Relaxed structures: P-43m Cu3NbSe4(110) on Pm-3m BaSnO3(110)

1 cell of Cu3NbSe4(110) on 2 of BaSnO3(110), with [001] along [1-10]; the film is strained by +3.7% and +3.7% in the plane and −2.3% along its normal. The learned potential PET-MAD placed the film on the substrate, for up to three pairs of terminations. DFT then relaxed up to 6 Å on each side of the interface, with the rest of the substrate held and the rest of the film rigid, and the same atoms of each slab alone.

The interface (14 Ba, 18 Cu, 6 Nb, 42 O, 24 Se and 14 Sn atoms), relaxed in r2SCAN+rVV10:
118
Lattice="0 5.8312 0 -8.2465 0 0 0 0 57.6" pbc="T T F"
O -6.184 4.471 6.985
O -2.061 4.471 6.985
Ba -8.245 5.684 7.994
Ba -4.122 5.684 7.994
O -8.245 2.621 8.137
O -4.122 2.621 8.137
Sn -6.183 2.974 8.235
Sn -2.06 2.974 8.235
O -6.185 1.304 9.433
O -2.061 1.304 9.433
O -6.188 4.23 9.806
O -2.065 4.23 9.806
O -4.124 0.017 11.065
O -0.001 0.017 11.065
Ba -4.126 2.889 11.115
Ba -0.003 2.889 11.115
Sn -6.185 5.826 11.069
Sn -2.062 5.826 11.069
O -6.185 1.458 12.538
O -2.062 1.458 12.538
O -6.185 4.373 12.538
O -2.062 4.373 12.538
Ba -4.123 0 13.995
Ba 0 0 13.995
Sn -6.185 2.916 13.995
O -4.123 2.916 13.995
Sn -2.062 2.916 13.995
O 0 2.916 13.995
O -6.185 1.458 15.453
O -2.062 1.458 15.453
O -6.185 4.373 15.453
O -2.062 4.373 15.453
Sn -6.185 0 16.911
O -4.123 0 16.911
Sn -2.062 0 16.911
O 0 0 16.911
Ba -4.123 2.916 16.911
Ba 0 2.916 16.911
O -6.185 1.458 18.369
O -2.062 1.458 18.369
O -6.185 4.373 18.369
O -2.062 4.373 18.369
Ba -4.123 0 19.827
Ba 0 0 19.827
Sn -6.185 2.916 19.827
O -4.123 2.916 19.827
Sn -2.062 2.916 19.827
O 0 2.916 19.827
O -6.185 1.458 21.284
O -2.062 1.458 21.284
O -6.185 4.373 21.284
O -2.062 4.373 21.284
Sn -6.165 0 22.736
O -4.126 0.065 22.656
Ba -4.094 2.898 22.727
Ba -0.023 2.903 22.676
O -8.244 5.796 22.79
Sn -2.086 5.827 22.761
O -6.004 4.353 24.105
O -2.196 4.349 24.184
O -2.09 1.359 24.292
O -6.186 1.3 24.378
O -8.224 2.993 25.277
Sn -6.184 2.971 25.53
Sn -2.061 2.931 25.643
O -4.149 2.708 25.699
Ba -0.022 5.729 25.66
Ba -4.162 5.748 25.913
O -6.354 4.216 27.038
O -2.157 4.527 27.041
Se -1.244 1.892 27.883
Cu -7.725 3.535 28.221
Nb -2.15 4.111 29
Se -4.222 5.474 29.336
Se -0.141 5.389 29.605
Cu -2.27 0.814 29.866
Se -6.314 2.455 31.185
Se -2.276 2.663 31.228
Cu -4.291 3.934 31.161
Cu -0.164 3.756 31.297
Cu -6.309 0.977 33.183
Nb -6.307 3.897 33.179
Se -4.317 5.322 33.179
Se -0.052 5.33 33.181
Se -2.177 2.458 35.086
Cu -4.242 3.843 35.124
Cu -0.115 3.843 35.121
Se -6.304 2.458 35.16
Cu -2.186 0.977 37.069
Nb -2.184 3.897 37.065
Se -4.175 5.33 37.066
Se -0.194 5.322 37.065
Se -6.3 2.458 38.972
Se -2.18 2.458 39.045
Cu -4.239 3.843 39.007
Cu -0.119 3.843 39.01
Cu -6.309 0.977 40.955
Nb -6.307 3.897 40.951
Se -4.317 5.322 40.951
Se -0.052 5.33 40.952
Se -6.304 2.458 42.931
Se -2.177 2.458 42.858
Cu -4.242 3.843 42.896
Cu -0.115 3.843 42.893
Cu -2.186 0.977 44.841
Nb -2.184 3.897 44.836
Se -4.175 5.33 44.838
Se -0.194 5.322 44.837
Se -6.344 2.474 46.736
Cu -4.268 3.797 46.741
Se -2.187 2.457 46.816
Cu -0.136 3.882 46.8
Se -4.265 5.326 48.637
Cu -6.274 0.962 48.671
Nb -6.317 3.883 48.739
Se -8.238 5.33 48.743
Cu -4.206 3.624 50.221
Se -6.078 2.352 50.673

The strained slab of P-43m Cu3NbSe4(110) alone (18 Cu, 6 Nb and 24 Se atoms), relaxed in r2SCAN+rVV10:
48
Lattice="0 5.8312 0 -8.2465 0 0 0 0 38.4" pbc="T T F"
Se -1.99 2.367 7.538
Cu -0.138 3.692 7.929
Cu -2.147 0.974 9.542
Nb -2.198 3.889 9.478
Se -4.118 5.348 9.459
Se -0.143 5.338 9.566
Se -6.313 2.474 11.394
Cu -4.256 3.905 11.406
Se -2.221 2.48 11.488
Cu -0.159 3.822 11.459
Cu -6.315 0.993 13.375
Nb -6.313 3.914 13.37
Se -4.323 5.338 13.371
Se -0.058 5.347 13.372
Se -2.182 2.475 15.278
Cu -4.248 3.86 15.315
Cu -0.121 3.86 15.313
Se -6.309 2.475 15.351
Cu -2.192 0.993 17.261
Nb -2.189 3.914 17.256
Se -4.181 5.347 17.258
Se -0.2 5.338 17.257
Se -6.306 2.475 19.164
Se -2.186 2.475 19.237
Cu -4.244 3.86 19.199
Cu -0.124 3.86 19.201
Cu -6.315 0.993 21.146
Nb -6.313 3.914 21.142
Se -4.323 5.338 21.143
Se -0.058 5.347 21.144
Se -2.182 2.475 23.05
Se -6.309 2.475 23.123
Cu -4.248 3.86 23.087
Cu -0.121 3.86 23.085
Cu -2.192 0.993 25.032
Nb -2.189 3.914 25.028
Se -4.181 5.347 25.03
Se -0.2 5.338 25.029
Se -6.349 2.491 26.928
Cu -4.274 3.813 26.932
Se -2.192 2.473 27.007
Cu -0.141 3.899 26.991
Se -4.27 5.343 28.828
Cu -6.279 0.978 28.862
Nb -6.322 3.899 28.93
Se -8.243 5.346 28.935
Cu -4.212 3.641 30.412
Se -6.084 2.368 30.865
